Relaxed structures: R-3m Bi3Se4(0001) on P63mc BeO(10-10)

6 cells of Bi3Se4(0001) on 8 of BeO(10-10), with [1-210] along [0001]; the film is strained by +0.9% and −4.3% in the plane and +3.0% along its normal. The learned potential PET-MAD placed the film on the substrate, for up to three pairs of terminations. DFT then relaxed up to 6 Å on each side of the interface, with the rest of the substrate held and the rest of the film rigid, and the same atoms of each slab alone.

The strained slab of R-3m Bi3Se4(0001) alone (18 Bi and 24 Se atoms), relaxed in r2SCAN+rVV10:
42
Lattice="0 4.3662 0 -21.5095 0 0 0 0 24" pbc="T T F"
Se -17.485 1.688 6.926
Se -10.315 1.688 6.926
Se -3.145 1.688 6.926
Se -21.07 3.871 6.926
Se -13.9 3.87 6.926
Se -6.73 3.87 6.926
Bi -19.85 1.681 8.359
Bi -12.68 1.681 8.359
Bi -5.511 1.681 8.359
Bi -16.265 3.864 8.359
Bi -9.095 3.864 8.359
Bi -1.926 3.864 8.359
Se -15.198 1.685 10.329
Se -8.028 1.685 10.329
Se -0.858 1.685 10.329
Se -18.783 3.868 10.329
Se -11.613 3.868 10.329
Se -4.443 3.868 10.329
Bi -17.587 1.679 11.995
Bi -10.417 1.679 11.995
Bi -3.247 1.679 11.995
Bi -21.172 3.862 11.995
Bi -14.002 3.862 11.995
Bi -6.832 3.862 11.995
Se -20.042 1.677 13.675
Se -12.872 1.677 13.675
Se -5.702 1.677 13.675
Se -16.457 3.861 13.675
Se -9.287 3.861 13.675
Se -2.117 3.861 13.675
Bi -15.322 1.672 15.708
Bi -8.152 1.672 15.708
Bi -0.982 1.672 15.708
Bi -18.907 3.855 15.708
Bi -11.737 3.855 15.708
Bi -4.567 3.855 15.708
Se -17.75 1.67 17.152
Se -10.58 1.67 17.152
Se -3.41 1.67 17.152
Se -21.334 3.853 17.152
Se -14.165 3.853 17.152
Se -6.995 3.853 17.152
